Relaxed structures: Immm LiC(112) on C2/m Ga2O3(100)

3 cells of LiC(112) on 4 of Ga2O3(100), with [1-10] along [010]; the film is strained by +2.3% and −2.1% in the plane and +0.5% along its normal. The learned potential PET-MAD placed the film on the substrate, for up to three pairs of terminations. DFT then relaxed up to 6 Å on each side of the interface, with the rest of the substrate held and the rest of the film rigid, and the same atoms of each slab alone.

The interface (60 C, 64 Ga, 60 Li and 96 O atoms), relaxed in r2SCAN+rVV10:
280
Lattice="-6.0793 0 0 -3.0397 -11.6139 0 0 0 56" pbc="T T F"
O -7.601 -10.395 7.059
O -4.562 -10.395 7.059
O -7.599 -7.092 7.077
O -4.56 -7.092 7.077
O -4.562 -4.588 7.059
O -1.522 -4.588 7.059
O -4.56 -1.285 7.077
O -1.52 -1.285 7.077
Ga -6.081 -5.837 7.336
Ga -3.042 -5.837 7.336
Ga -6.081 -0.03 7.336
Ga -3.042 -0.03 7.336
Ga -7.6 -8.748 7.936
Ga -4.56 -8.748 7.936
Ga -4.56 -2.941 7.936
Ga -1.52 -2.941 7.936
O -6.08 -8.76 8.998
O -3.04 -8.76 8.998
O -6.08 -2.953 8.998
O -3.04 -2.953 8.998
O -6.079 -5.814 9.226
O -3.04 -5.814 9.226
O -6.079 -0.007 9.226
O -3.04 -0.007 9.226
Ga -7.599 -5.845 10.241
Ga -4.559 -5.845 10.241
Ga -4.559 -0.038 10.241
Ga -1.52 -0.038 10.241
Ga -6.081 -8.656 10.947
Ga -3.042 -8.656 10.947
Ga -6.081 -2.849 10.947
Ga -3.042 -2.849 10.947
O -7.601 -7.461 11.082
O -4.561 -7.461 11.082
O -4.561 -1.654 11.082
O -1.522 -1.654 11.082
O -7.6 -10.041 11.151
O -4.561 -10.041 11.151
O -4.561 -4.234 11.151
O -1.521 -4.234 11.151
O -6.079 -8.865 12.97
O -3.04 -8.865 12.97
O -6.079 -3.058 12.97
O -3.04 -3.058 12.97
O -6.079 -11.473 13.058
O -3.04 -11.473 13.058
Ga -7.599 -10.261 13.138
Ga -4.559 -10.261 13.138
O -6.079 -5.666 13.058
O -3.04 -5.666 13.058
Ga -4.559 -4.454 13.138
Ga -1.52 -4.454 13.138
Ga -6.079 -7.273 13.946
Ga -3.04 -7.273 13.946
Ga -6.079 -1.466 13.946
Ga -3.04 -1.466 13.946
O -7.599 -7.315 14.985
O -4.559 -7.315 14.985
O -4.559 -1.508 14.985
O -1.52 -1.508 14.985
O -7.599 -10.129 15.069
O -4.559 -10.129 15.069
O -4.559 -4.322 15.069
O -1.52 -4.322 15.069
Ga -6.079 -10.171 16.108
Ga -3.04 -10.171 16.108
Ga -6.079 -4.365 16.108
Ga -3.04 -4.365 16.108
Ga -7.599 -7.183 16.915
Ga -4.559 -7.183 16.915
Ga -4.559 -1.377 16.915
Ga -1.52 -1.377 16.915
O -6.079 -5.971 16.995
O -3.04 -5.971 16.995
O -6.079 -0.164 16.995
O -3.04 -0.164 16.995
O -6.079 -8.579 17.083
O -3.04 -8.579 17.083
O -6.079 -2.772 17.083
O -3.04 -2.772 17.083
O -7.599 -7.408 18.912
O -4.559 -7.408 18.912
O -4.559 -1.601 18.912
O -1.52 -1.601 18.912
O -7.599 -10.015 19
O -4.559 -10.015 19
O -4.559 -4.208 19
O -1.52 -4.208 19
Ga -6.079 -8.803 19.08
Ga -3.04 -8.803 19.08
Ga -6.079 -2.996 19.08
Ga -3.04 -2.996 19.08
Ga -7.599 -5.815 19.887
Ga -4.559 -5.815 19.887
Ga -4.559 -0.008 19.887
Ga -1.52 -0.008 19.887
O -6.079 -5.858 20.926
O -3.04 -5.858 20.926
O -6.079 -0.051 20.926
O -3.04 -0.051 20.926
O -6.079 -8.671 21.01
O -3.04 -8.671 21.01
O -6.079 -2.864 21.01
O -3.04 -2.864 21.01
Ga -7.599 -8.714 22.049
Ga -4.559 -8.714 22.049
Ga -4.559 -2.907 22.049
Ga -1.52 -2.907 22.049
Ga -6.079 -11.533 22.857
Ga -3.04 -11.533 22.857
O -7.599 -10.321 22.936
O -4.559 -10.321 22.936
Ga -6.079 -5.726 22.857
Ga -3.04 -5.726 22.857
O -4.559 -4.514 22.936
O -1.52 -4.514 22.936
O -7.599 -7.122 23.025
O -4.559 -7.122 23.025
O -4.559 -1.315 23.025
O -1.52 -1.315 23.025
O -6.062 -5.939 24.825
O -3.044 -5.94 24.846
O -6.1 -8.565 24.863
O -3.038 -8.554 24.919
O -3.06 -0.155 24.862
O -6.069 -0.147 24.871
Ga -4.573 -7.365 24.976
Ga -7.598 -7.342 24.978
O -6.052 -2.717 24.953
O -3.042 -2.726 24.98
Ga -4.551 -1.518 25.076
Ga -1.511 -1.536 25.075
Ga -3.027 -10.154 25.809
Ga -6.153 -10.149 25.767
Ga -3.051 -4.353 25.824
Ga -6.002 -4.346 25.782
O -4.606 -10.212 26.722
O -1.47 -4.35 26.745
O -7.613 -10.2 26.885
O -7.563 -7.252 26.873
O -4.598 -7.196 26.869
O -4.545 -4.353 26.91
O -1.505 -1.44 27.046
O -4.554 -1.433 27.088
Ga -3.042 -7.251 27.827
Ga -6.079 -7.241 27.944
Ga -6.078 -1.445 28.14
Ga -3.021 -1.443 28.122
Ga -4.611 -10.114 28.573
Ga -1.468 -4.389 28.599
O -3.148 -8.844 28.708
O -2.928 -5.668 28.731
Ga -7.654 -10.058 28.879
O -6.043 -8.833 28.872
O -6.125 -5.687 28.949
Ga -4.497 -4.462 28.913
O -6.062 -11.401 29.039
O -3.173 -11.386 29
O -2.899 -3.096 29.024
O -6.075 -3.113 29.056
C -7.887 -9.621 30.923
Li -6.448 -11.341 30.999
C -4.133 -4.86 30.966
Li -3.361 -11.279 31.091
Li -2.663 -3.182 31.123
Li -5.666 -3.147 31.054
Li -7.629 -7.008 31.175
C -5.045 -1.113 31.367
Li -4.225 -7.414 31.492
C -2.606 -8.948 31.603
C -3.228 -5.443 31.597
C -3.996 -1.724 31.627
C -5.155 -10.945 32.733
C -1.141 -3.264 32.746
C -6.235 -7.054 32.829
Li -6.794 -9.373 33.004
Li -1.74 -5.442 33.167
Li -4.79 -5.3 33.239
Li -2.62 -1.628 33.175
Li -5.761 -1.499 33.301
C -4.25 -11.468 33.425
Li -3.795 -9.255 33.354
C -5.288 -7.609 33.429
C -6.291 -3.732 33.44
C -8.409 -9.128 34.937
C -3.35 -5.25 34.924
C -4.344 -1.375 34.967
Li -8.908 -11.398 35.121
Li -5.843 -11.269 35.134
Li -3.846 -7.508 35.122
Li -6.873 -7.414 35.148
Li -4.865 -3.639 35.116
Li -1.795 -3.536 35.161
C -7.355 -9.678 35.328
C -2.315 -5.798 35.365
C -3.296 -1.935 35.358
C -4.437 -11.214 36.811
C -5.45 -7.342 36.811
C -6.464 -3.471 36.811
Li -5.973 -9.569 37.063
Li -2.925 -9.467 37.138
Li -6.986 -5.698 37.063
Li -3.938 -5.596 37.138
Li -1.92 -1.827 37.063
Li -4.951 -1.725 37.138
C -4.458 -7.821 37.395
C -5.471 -3.949 37.395
C -0.405 -0.078 37.395
C -7.542 -9.424 38.775
C -2.476 -5.552 38.775
C -3.489 -1.681 38.775
Li -2.998 -7.779 39.027
Li -4.011 -3.908 39.027
Li -5.024 -0.037 39.027
Li -5.016 -11.549 39.102
Li -6.029 -7.677 39.102
Li -7.043 -3.806 39.102
C -6.55 -9.902 39.359
C -7.563 -6.03 39.359
C -2.497 -2.159 39.359
C -3.554 -11.505 40.739
C -4.568 -7.634 40.739
C -5.581 -3.762 40.739
Li -5.09 -9.861 40.991
Li -6.103 -5.989 40.991
Li -1.037 -2.118 40.991
Li -8.121 -9.758 41.066
Li -3.055 -5.887 41.066
Li -4.068 -2.016 41.066
C -3.575 -8.112 41.324
C -4.588 -4.241 41.324
C -5.602 -0.369 41.324
C -6.659 -9.715 42.703
C -1.593 -5.844 42.703
C -2.606 -1.972 42.703
Li -2.115 -8.071 42.955
Li -5.147 -7.969 43.03
Li -3.128 -4.199 42.955
Li -6.16 -4.097 43.03
Li -4.142 -0.328 42.955
Li -1.094 -0.226 43.03
C -5.667 -10.193 43.288
C -6.68 -6.322 43.288
C -1.614 -2.45 43.288
C -3.722 -7.869 44.718
C -4.735 -3.998 44.718
C -5.748 -0.126 44.718
Li -4.223 -10.129 44.923
Li -5.237 -6.258 44.923
Li -6.25 -2.386 44.923
Li -7.257 -10.025 44.967
Li -2.191 -6.154 44.967
Li -3.204 -2.283 44.967
C -2.693 -8.417 45.163
C -3.706 -4.546 45.163
C -4.719 -0.674 45.163
C -5.815 -9.944 46.637
C -6.828 -6.073 46.637
C -1.762 -2.201 46.637
Li -7.344 -8.322 46.853
Li -4.327 -8.217 46.936
Li -2.278 -4.451 46.853
Li -5.341 -4.346 46.936
Li -3.291 -0.58 46.853
Li -0.275 -0.474 46.936
C -4.827 -10.454 47.203
C -5.84 -6.583 47.203
C -0.774 -2.712 47.203
C -2.941 -8.098 48.62
C -3.954 -4.227 48.62
C -4.967 -0.356 48.62
Li -3.255 -10.307 48.711
Li -4.268 -6.436 48.711
Li -5.281 -2.565 48.711
Li -6.598 -10.262 48.8
Li -7.611 -6.391 48.8
Li -2.545 -2.519 48.8
C -7.952 -8.652 48.953
C -2.886 -4.78 48.953
C -3.899 -0.909 48.953

The strained slab of Immm LiC(112) alone (60 C and 60 Li atoms), relaxed in r2SCAN+rVV10:
120
Lattice="-6.0793 0 0 -3.0397 -11.6139 0 0 0 32" pbc="T T F"
C -3.119 -8.857 7.096
C -4.132 -4.986 7.096
C -5.145 -1.114 7.096
Li -3.479 -11.147 7.224
Li -4.493 -7.276 7.225
Li -5.506 -3.404 7.224
Li -6.801 -11.086 7.327
Li -7.815 -7.215 7.327
Li -2.748 -3.344 7.326
C -8.139 -9.443 7.412
C -3.073 -5.571 7.413
C -4.086 -1.7 7.412
C -5.243 -10.966 8.833
C -6.256 -7.095 8.833
C -1.189 -3.224 8.833
Li -6.759 -9.329 9.095
Li -1.693 -5.457 9.095
Li -2.706 -1.586 9.095
Li -3.74 -9.218 9.194
Li -4.753 -5.346 9.193
Li -5.766 -1.475 9.193
C -4.251 -11.472 9.403
C -5.264 -7.6 9.404
C -6.277 -3.729 9.403
C -8.394 -9.122 10.872
C -3.328 -5.251 10.872
C -4.341 -1.38 10.872
Li -8.899 -11.391 11.068
Li -5.852 -11.272 11.12
Li -3.833 -7.519 11.068
Li -6.865 -7.401 11.12
Li -4.846 -3.648 11.068
Li -1.799 -3.53 11.12
C -7.365 -9.67 11.325
C -2.299 -5.799 11.325
C -3.312 -1.928 11.325
C -4.416 -11.212 12.762
C -5.429 -7.34 12.762
C -6.442 -3.469 12.762
Li -5.951 -9.567 13.014
Li -6.964 -5.696 13.014
Li -1.898 -1.825 13.014
Li -2.903 -9.465 13.089
Li -3.916 -5.594 13.089
Li -4.93 -1.723 13.089
C -4.437 -7.819 13.346
C -5.45 -3.947 13.346
C -0.384 -0.076 13.346
C -7.521 -9.422 14.726
C -2.454 -5.55 14.726
C -3.468 -1.679 14.726
Li -2.977 -7.777 14.978
Li -3.99 -3.906 14.978
Li -5.003 -0.035 14.978
Li -4.995 -11.546 15.053
Li -6.008 -7.675 15.053
Li -7.021 -3.804 15.053
C -6.528 -9.9 15.31
C -7.541 -6.029 15.31
C -2.475 -2.157 15.31
C -3.533 -11.503 16.69
C -4.546 -7.632 16.69
C -5.559 -3.76 16.69
Li -5.068 -9.859 16.942
Li -6.081 -5.987 16.942
Li -1.015 -2.116 16.942
Li -8.1 -9.757 17.017
Li -3.034 -5.885 17.017
Li -4.047 -2.014 17.017
C -3.554 -8.11 17.275
C -4.567 -4.239 17.275
C -5.58 -0.367 17.275
C -6.638 -9.713 18.654
C -1.572 -5.842 18.654
C -2.585 -1.97 18.654
Li -8.173 -8.069 18.906
Li -3.107 -4.197 18.906
Li -4.12 -0.326 18.906
Li -5.125 -7.967 18.981
Li -6.138 -4.095 18.981
Li -1.072 -0.224 18.981
C -5.645 -10.191 19.239
C -6.659 -6.32 19.239
C -1.592 -2.449 19.239
C -3.7 -7.867 20.669
C -4.714 -3.995 20.669
C -5.727 -0.124 20.669
Li -4.202 -10.127 20.874
Li -7.236 -10.023 20.918
Li -5.215 -6.255 20.874
Li -2.17 -6.152 20.918
Li -6.228 -2.384 20.874
Li -3.183 -2.28 20.918
C -2.671 -8.415 21.114
C -3.684 -4.544 21.114
C -4.698 -0.673 21.114
C -5.793 -9.942 22.588
C -6.806 -6.071 22.588
C -1.74 -2.199 22.588
Li -7.322 -8.32 22.804
Li -2.256 -4.449 22.804
Li -3.269 -0.578 22.804
Li -4.306 -8.215 22.887
Li -5.319 -4.344 22.887
Li -0.253 -0.472 22.887
C -4.805 -10.452 23.154
C -5.818 -6.581 23.154
C -0.752 -2.71 23.154
C -2.919 -8.096 24.571
C -3.933 -4.225 24.571
C -4.946 -0.353 24.571
Li -3.233 -10.305 24.662
Li -4.247 -6.434 24.662
Li -5.26 -2.563 24.662
Li -6.577 -10.26 24.751
Li -7.59 -6.389 24.751
Li -2.524 -2.518 24.751
C -7.93 -8.65 24.904
C -2.864 -4.778 24.904
C -3.878 -0.907 24.904
